Relaxed surfaces of CaHf8N12Rb2 (C2/m)

Miller indices refer to the conventional cell with roughly a = 5.7 Å, b = 9.8 Å, c = 12.0 Å, beta = 99.0°. A slab's termination, or an adsorbate's site, needn't be the most stable one. Unless it was free, the lattice is the bulk crystal's, which may come from another functional.

A (021) slab (6 Ca, 48 Hf, 72 N and 12 Rb atoms), relaxed in r2SCAN:
138
Lattice="11.3424 0 0 1.0271 13.0975 0 0 0 29.5513" pbc="T T F"
Ca 0.236 0.216 7.866
N 4.223 9.043 8.076
N 9.888 9.041 8.064
Rb 5.398 6.286 8.235
Rb 11.085 6.285 8.231
N 2.116 1.05 8.577
N 7.813 1.137 8.636
Hf 5.941 9.923 8.6
Hf 11.591 9.904 8.612
N 1.951 11.364 9.063
Hf 3.767 2.283 9.169
Hf 9.399 2.33 9.207
N 11.217 3.255 9.155
N 7.68 11.197 9.244
N 5.483 3.315 9.256
Hf 9.292 12.52 9.545
N 6.803 8.448 9.57
N 1.149 8.461 9.578
Hf 3.142 9.277 9.711
Hf 8.79 9.268 9.709
Hf 3.717 12.52 9.651
N 10.326 0.578 9.997
N 4.588 0.584 10.106
Hf 6.555 1.999 10.322
N 4.907 10.718 10.28
N 10.605 10.7 10.29
Hf 0.903 2.049 10.416
N 2.835 2.811 10.859
N 8.503 2.821 10.901
Hf 0.975 11.89 11.004
Hf 6.67 11.887 10.978
N 3.94 7.984 11.128
N 9.621 7.974 11.148
N 2.813 13.061 11.392
N 8.492 13.065 11.359
Rb 4.7 5.077 11.485
Rb 10.387 5.098 11.516
Hf 5.89 8.632 11.468
Hf 11.552 8.643 11.468
Hf 3.821 1.397 12.099
Hf 9.462 1.372 12.099
N 1.786 10.128 12.066
N 7.449 10.096 12.095
N 5.682 2.205 12.338
N 11.338 2.212 12.331
Ca 3.85 11.211 12.511
Ca 9.51 11.205 12.482
N 1.078 7.208 12.641
N 6.747 7.2 12.639
Hf 2.966 8.07 12.969
Hf 8.63 8.071 12.971
N 5.844 12.487 13
N 11.499 12.493 12.953
Rb 7.551 4.406 13.219
Rb 1.906 4.413 13.265
Hf 0.894 0.769 13.545
Hf 6.555 0.773 13.535
N 4.894 9.393 13.635
N 10.564 9.398 13.646
N 2.785 1.529 13.883
N 8.464 1.52 13.874
Hf 1.036 10.632 14.024
Hf 6.698 10.64 14.013
N 3.876 6.623 14.13
N 9.557 6.628 14.137
Hf 5.767 7.445 14.468
Hf 11.445 7.455 14.465
N 2.841 11.788 14.595
N 8.523 11.771 14.61
N 2.038 8.906 14.942
N 7.72 8.889 14.956
Hf 3.766 0.135 15.083
Hf 9.432 0.125 15.086
N 5.658 0.957 15.421
N 11.319 0.952 15.414
Hf 3.863 10.037 15.538
Hf 9.525 10.046 15.527
N 1.069 6.06 15.677
N 6.749 6.051 15.668
N 5.667 11.285 15.917
N 11.34 11.279 15.906
Hf 2.979 6.807 16.016
Hf 8.64 6.811 16.007
Rb 1.982 3.174 16.332
Rb 7.628 3.167 16.286
N 4.717 8.19 16.552
N 10.405 8.184 16.598
Hf 1.931 12.606 16.58
Hf 7.595 12.608 16.582
N 2.787 0.38 16.913
N 8.456 0.372 16.911
Ca 6.711 9.466 17.04
Ca 1.051 9.472 17.069
N 3.852 5.374 17.214
N 9.539 5.368 17.221
Hf 5.713 6.182 17.452
Hf 11.415 6.208 17.453
N 8.775 10.55 17.485
N 3.112 10.582 17.456
Rb 10.489 2.482 18.035
Rb 4.834 2.503 18.066
Hf 4.671 12.045 18.083
Hf 10.351 12.034 18.084
N 2.069 7.613 18.192
N 7.748 7.617 18.159
N 6.621 12.693 18.424
N 12.283 12.704 18.403
Hf 9.586 8.787 18.547
Hf 3.891 8.79 18.573
N 1.031 4.759 18.65
N 6.699 4.769 18.693
Hf 8.631 5.531 19.136
Hf 2.979 5.581 19.23
N 5.654 9.96 19.272
N 11.298 9.978 19.261
N 4.946 6.996 19.445
N 10.55 7.002 19.554
Hf 1.77 11.409 19.842
Hf 7.419 11.4 19.84
Hf 6.844 8.157 19.9
Hf 1.269 8.157 20.006
N 3.758 12.229 19.981
N 9.412 12.216 19.974
N 4.051 4.265 20.295
Hf 11.477 5.25 20.345
N 2.88 9.48 20.307
N 9.659 4.325 20.396
Hf 5.767 5.297 20.383
N 8.61 9.313 20.488
N 1.721 6.443 20.916
Hf 10.312 10.773 20.939
N 7.418 6.53 20.975
Hf 4.62 10.755 20.951
Rb 4.136 1.294 21.316
Rb 9.791 1.295 21.32
N 6.337 11.634 21.475
N 12.016 11.636 21.487
Ca 9.298 7.363 21.686

A (201) slab (4 Ca, 32 Hf, 48 N and 8 Rb atoms), relaxed in r2SCAN:
92
Lattice="9.8161 0 0 4.9081 13.0009 0 0 0 26.4941" pbc="T T F"
Rb 4.877 8.429 6.288
N 1.693 4.106 7.852
N 8.124 4.105 7.851
N 4.905 10.306 8.039
Hf 9.817 3.169 8.44
Hf 3.082 2.924 8.557
Hf 6.736 2.922 8.556
Ca 4.908 12.593 8.611
N 1.756 1.427 8.927
N 8.062 1.426 8.927
N 4.908 1.537 8.886
Hf 8.181 12.991 9.512
Hf 11.451 12.991 9.513
N 9.817 11.557 9.659
Hf 4.907 9.814 9.902
N 6.75 11.541 9.926
N 12.883 11.541 9.927
Rb 7.986 6.099 9.963
Rb 11.644 6.098 9.968
Hf 8.155 9.901 10.271
Hf 11.477 9.901 10.271
N 3.231 3.412 10.542
N 6.586 3.411 10.541
N 9.817 3.385 10.504
N 6.603 8.628 10.542
N 13.028 8.628 10.541
N 9.816 8.677 10.571
Hf 1.597 2.264 11.179
Hf 4.909 2.342 11.164
Hf 8.22 2.264 11.18
N 3.204 0.581 11.49
N 6.614 0.581 11.491
N 9.817 0.531 11.72
Hf 6.469 12.042 11.935
Hf 13.164 12.042 11.936
Ca 9.816 12.037 12.029
N 4.908 10.552 12.219
N 8.054 10.4 12.343
N 11.578 10.4 12.343
Hf 3.278 8.668 12.61
Hf 6.537 8.669 12.61
Hf 9.815 8.584 12.665
N 4.909 2.418 13.231
Rb 3.086 4.981 13.249
Rb 6.73 4.982 13.245
N 8.146 7.516 13.216
N 11.485 7.515 13.216
N 1.67 2.446 13.278
N 8.148 2.447 13.278
N 4.907 7.545 13.263
Hf 9.817 1.378 13.829
Hf 3.279 1.293 13.884
Hf 6.538 1.294 13.884
N 6.67 12.563 14.151
N 12.962 12.563 14.151
N 9.816 12.411 14.275
Ca 4.908 10.926 14.466
Hf 8.255 10.921 14.559
Hf 11.377 10.921 14.558
N 9.816 9.431 14.775
N 6.612 9.381 15.004
N 13.019 9.381 15.003
Hf 4.908 7.62 15.33
Hf 8.219 7.698 15.315
Hf 11.412 7.698 15.314
N 9.816 1.285 15.923
N 3.213 1.334 15.952
N 6.604 1.334 15.953
N 3.23 6.551 15.953
N 6.585 6.55 15.952
N 9.816 6.577 15.99
Hf 1.661 0.061 16.223
Hf 8.156 0.061 16.223
Rb 1.83 3.864 16.531
Rb 7.988 3.864 16.526
Hf 4.909 0.148 16.592
N 7.975 11.422 16.568
N 11.657 11.422 16.567
N 4.907 11.406 16.835
Hf 6.543 9.972 16.982
Hf 13.089 9.973 16.981
N 4.908 8.425 17.608
N 8.06 8.535 17.567
N 11.571 8.536 17.567
Hf 3.081 7.04 17.938
Hf 6.734 7.039 17.937
Ca 9.816 10.37 17.883
Hf 9.815 6.793 18.055
N 9.819 12.657 18.455
N 8.123 5.856 18.642
N 11.508 5.857 18.644
Rb 4.939 1.533 20.206

A (110) slab (6 Ca, 48 Hf, 72 N and 12 Rb atoms), relaxed in r2SCAN with the first 60 atoms held:
138
Lattice="11.3366 0 0 -0.9047 12.2437 0 0 0 30.5108" pbc="T T F"
N 1.937 8.047 12.368
N 7.605 8.047 12.368
Hf 0.019 8.855 12.448
Hf 5.688 8.855 12.448
N 3.963 10.351 12.656
N 9.631 10.351 12.656
Ca 1.932 11.616 12.82
Ca 7.601 11.616 12.82
N 0.806 0.636 12.985
N 6.475 0.636 12.985
Hf 4.75 2.133 13.193
Hf 10.418 2.133 13.193
N 2.833 2.941 13.273
N 8.501 2.941 13.273
Rb 0.977 5.39 13.627
Rb 6.645 5.39 13.627
N 4.773 7.748 13.952
N 10.441 7.748 13.952
Hf 2.892 8.636 14.11
Hf 8.56 8.636 14.11
N 0.917 10.126 14.401
N 6.585 10.126 14.401
Hf 4.772 11.407 14.441
Hf 10.441 11.407 14.441
N 3.853 0.422 14.729
N 9.521 0.422 14.729
Hf 1.896 1.922 14.828
Hf 7.564 1.922 14.828
N 0.024 2.823 14.921
N 5.692 2.823 14.921
N 1.914 7.537 15.59
N 7.583 7.537 15.59
Hf 0.042 8.437 15.682
Hf 5.711 8.437 15.682
N 3.753 9.937 15.782
N 9.422 9.937 15.782
N 1.021 0.234 16.109
N 6.69 0.234 16.109
Hf 1.929 11.197 16.07
Hf 7.598 11.197 16.07
Hf 4.715 1.723 16.4
Hf 10.383 1.723 16.4
N 2.834 2.612 16.559
N 8.502 2.612 16.559
Rb 0.961 4.97 16.884
Rb 6.63 4.97 16.884
N 4.774 7.419 17.238
N 10.442 7.419 17.238
Hf 2.856 8.227 17.318
Hf 8.525 8.227 17.318
N 1.132 9.723 17.526
N 6.8 9.723 17.526
Ca 4.769 10.988 17.691
Ca 10.438 10.988 17.691
N 3.643 0.008 17.855
N 9.312 0.008 17.855
Hf 1.919 1.505 18.063
Hf 7.587 1.505 18.063
N 0.001 2.312 18.143
N 5.67 2.312 18.143
Ca 10.953 0.515 7.552
N 8.903 0.851 8.061
N -0.026 2.824 8.118
N 3.487 1.162 8.306
N 5.789 3.319 8.32
Hf 1.936 2.431 8.538
Hf 7.517 2.377 8.49
Rb 0.807 5.788 9.116
N 1.671 8.459 9.065
N 7.354 8.513 9.075
Rb 6.575 5.81 9.309
Hf -0.082 9.331 9.397
Hf 5.568 9.347 9.388
N 9.53 10.801 9.53
N 3.819 10.71 9.677
Hf 2.154 12.027 9.653
Hf 7.717 11.991 9.677
Hf 4.76 2.461 9.758
N 1.084 0.998 9.891
N 6.716 1.056 9.932
Hf 10.389 2.495 9.921
N 2.787 3.439 10.031
N 8.496 3.372 9.975
N 4.735 8.13 10.691
N 10.379 8.134 10.691
Hf 2.749 9.025 10.661
Hf 8.41 9.038 10.674
N 0.872 10.466 10.892
N 6.551 10.489 10.895
N 9.555 0.835 11.199
Hf -0.863 11.818 11.175
Hf 4.773 11.818 11.2
N 3.859 0.814 11.257
Hf 1.876 2.343 11.567
Hf 7.48 2.366 11.559
N -0.014 3.251 11.635
N 5.638 3.241 11.656
Rb 3.775 5.599 11.756
Rb 9.429 5.619 11.817
Rb 3.845 4.741 18.694
Rb 9.5 4.76 18.755
N 1.952 7.108 18.876
N 7.637 7.118 18.855
Hf 0.063 8.016 18.944
Hf 5.795 7.993 18.952
N 3.72 9.525 19.312
N 9.416 9.546 19.254
Hf 1.896 10.785 19.336
Hf 7.597 10.785 19.311
N 0.161 12.138 19.619
N 5.819 12.114 19.616
Hf 4.865 1.321 19.836
Hf 10.526 1.335 19.85
N 2.896 2.225 19.82
N 8.54 2.229 19.82
N 10.488 6.92 20.48
N 4.779 6.987 20.536
Hf 2.886 7.865 20.59
N 6.559 9.304 20.579
N 0.854 9.362 20.62
Hf 8.515 7.898 20.752
Hf 4.653 10.613 20.834
N 8.551 11.893 20.834
Hf 10.216 10.577 20.858
N 2.84 11.803 20.981
Hf 2.021 1.028 21.113
Hf 7.706 1.013 21.123
Rb 6.699 4.55 21.202
N 5.921 1.847 21.436
N 0.267 1.901 21.445
Rb 1.131 4.571 21.395
Hf 0.002 7.928 21.973
Hf 5.758 7.983 22.021
N 7.486 7.041 22.19
N 9.788 9.198 22.205
N 1.964 7.536 22.393
N 4.372 9.508 22.45
Ca 2.322 9.844 22.959
